Relaxed surfaces of NaW3C2N2 (R3m)

Miller indices refer to the conventional cell with roughly a = 2.9 Å, c = 34.6 Å. A slab's termination, or an adsorbate's site, needn't be the most stable one. Unless it was free, the lattice is the bulk crystal's, which may come from another functional.

A (0001) slab (4 C, 4 N, 2 Na and 6 W atoms), relaxed in RPBE with the first 9 atoms held:
16
Lattice="2.9479 0 0 0 5.1058 0 0 0 26.5916" pbc="T T F"
Na 0 0.027 6.331
N 1.474 0.872 7.906
N 0 3.422 7.942
W 0 1.715 9.117
W 1.474 4.249 9.12
C 1.474 0.851 10.582
C 0 3.404 10.582
W 0 1.702 11.988
W 1.474 4.255 11.988
C 1.474 0.847 13.393
C 0 3.407 13.391
W 0 1.706 14.821
W 1.474 4.252 14.896
N 0 3.404 16.044
N 1.474 0.879 16.062
Na 0 1.658 17.754

A (0001) slab with O added as an adsorbate (16 C, 16 N, 8 Na, 1 O and 24 W atoms), relaxed in RPBE with the first 28 atoms held:
65
Lattice="5.8957 5.1058 0 -5.8957 5.1058 0 0 0 26.5916" pbc="T T F"
Na 0 1.658 6.337
Na -2.948 6.763 6.337
Na 0 6.763 6.337
Na 2.948 6.763 6.337
N -2.948 3.406 8.046
N 0 3.406 8.046
N 2.948 3.406 8.046
N -4.422 5.988 8.03
N -1.474 5.988 8.03
N 1.474 5.988 8.03
N 4.422 5.988 8.03
N 0 8.512 8.046
W -4.422 4.253 9.195
W -1.474 4.253 9.195
W 1.474 4.253 9.195
W 4.422 4.253 9.195
W 0 1.707 9.27
W -2.948 6.813 9.27
W 0 6.813 9.27
W 2.948 6.813 9.27
C -2.948 3.404 10.699
C 0 3.404 10.699
C 2.948 3.404 10.699
C -4.422 5.957 10.699
C -1.474 5.957 10.699
C 1.474 5.957 10.699
C 4.422 5.957 10.699
C 0 8.51 10.699
W -0.001 1.703 12.102
W -4.422 4.255 12.101
W -1.475 4.257 12.097
W 1.474 4.259 12.09
W 4.423 4.257 12.097
W -2.947 6.808 12.102
W 0 6.81 12.111
W 2.947 6.81 12.111
C -2.95 3.406 13.505
C -0.001 3.407 13.493
C 2.949 3.407 13.493
C -4.422 5.96 13.507
C -1.474 5.959 13.516
C 1.474 5.963 13.518
C 4.421 5.959 13.516
C 0.002 8.512 13.505
W 0.004 1.705 14.949
W -2.952 6.811 14.949
W 1.474 4.243 14.95
W -4.422 4.262 15.021
W -1.48 4.261 14.992
W 4.428 4.261 14.992
W 0.002 6.804 14.994
W 2.946 6.804 14.994
N -2.946 3.4 16.123
N -0.009 3.397 16.119
N 2.956 3.397 16.119
N -0.001 8.506 16.123
N 1.474 5.933 16.165
N -4.422 5.972 16.161
N -1.482 5.958 16.186
N 4.43 5.958 16.186
Na 0.028 1.894 18.04
Na 0.039 4.944 17.95
Na 2.909 4.944 17.95
Na -2.976 6.999 18.04
O 1.474 3.422 18.94

A (0001) slab (16 C, 16 N, 8 Na and 24 W atoms), relaxed in RPBE with the first 28 atoms held:
64
Lattice="5.8957 5.1058 0 -5.8957 5.1058 0 0 0 26.5916" pbc="T T F"
Na 0 1.658 6.337
Na -2.948 6.763 6.337
Na 0 6.763 6.337
Na 2.948 6.763 6.337
N -2.948 3.406 8.046
N 0 3.406 8.046
N 2.948 3.406 8.046
N -4.422 5.988 8.03
N -1.474 5.988 8.03
N 1.474 5.988 8.03
N 4.422 5.988 8.03
N 0 8.512 8.046
W -4.422 4.253 9.195
W -1.474 4.253 9.195
W 1.474 4.253 9.195
W 4.422 4.253 9.195
W 0 1.707 9.27
W -2.948 6.813 9.27
W 0 6.813 9.27
W 2.948 6.813 9.27
C -2.948 3.404 10.699
C 0 3.404 10.699
C 2.948 3.404 10.699
C -4.422 5.957 10.699
C -1.474 5.957 10.699
C 1.474 5.957 10.699
C 4.422 5.957 10.699
C 0 8.51 10.699
W 0 1.702 12.105
W -4.422 4.255 12.101
W -1.474 4.256 12.097
W 1.474 4.258 12.098
W 4.422 4.256 12.097
W -2.948 6.808 12.105
W 0.001 6.809 12.109
W 2.947 6.809 12.109
C -2.949 3.404 13.502
C 0 3.409 13.503
C 2.948 3.409 13.503
C -4.422 5.954 13.509
C -1.473 5.956 13.512
C 1.474 5.961 13.519
C 4.421 5.956 13.512
C 0.001 8.51 13.502
W -0.002 1.707 14.945
W -2.946 6.812 14.945
W 1.474 4.248 14.967
W -4.422 4.257 15.022
W -1.474 4.252 14.977
W 4.422 4.252 14.977
W 0.003 6.813 14.977
W 2.945 6.813 14.977
N -2.938 3.416 16.12
N -0.01 8.522 16.12
N 0.01 3.39 16.18
N 2.937 3.39 16.18
N 1.474 5.936 16.187
N -4.422 6.004 16.178
N -1.493 5.968 16.176
N 4.441 5.968 16.176
Na -0.068 5.109 17.78
Na 3.016 5.109 17.78
Na -0.08 1.688 17.89
Na -2.868 6.794 17.89
